Relaxed structures: LaRuC2

In LaRuC2, every Ru atom was replaced by Cu or Ir. Each began in the structure of LaRuC2, and the atoms and the lattice relaxed within its symmetry.

LaCuC2 (Cmcm), unstable to distortion according to a learned potential, relaxed in PBEsol:
{"group": "Cmcm", "cell": {"a": 4.393, "b": 9.727, "c": 5.051}, "sites": [["C", "8g", 0.1542, 0.4065, 0.75], ["Cu", "4a", 0, 0, 0], ["La", "4c", 0, 0.3174, 0.25]]}

LaIrC2 (Cmcm), relaxed in PBEsol:
{"group": "Cmcm", "cell": {"a": 4.266, "b": 9.875, "c": 5.363}, "sites": [["C", "8g", 0.163, 0.4201, 0.75], ["Ir", "4a", 0, 0, 0], ["La", "4c", 0, 0.3179, 0.25]]}
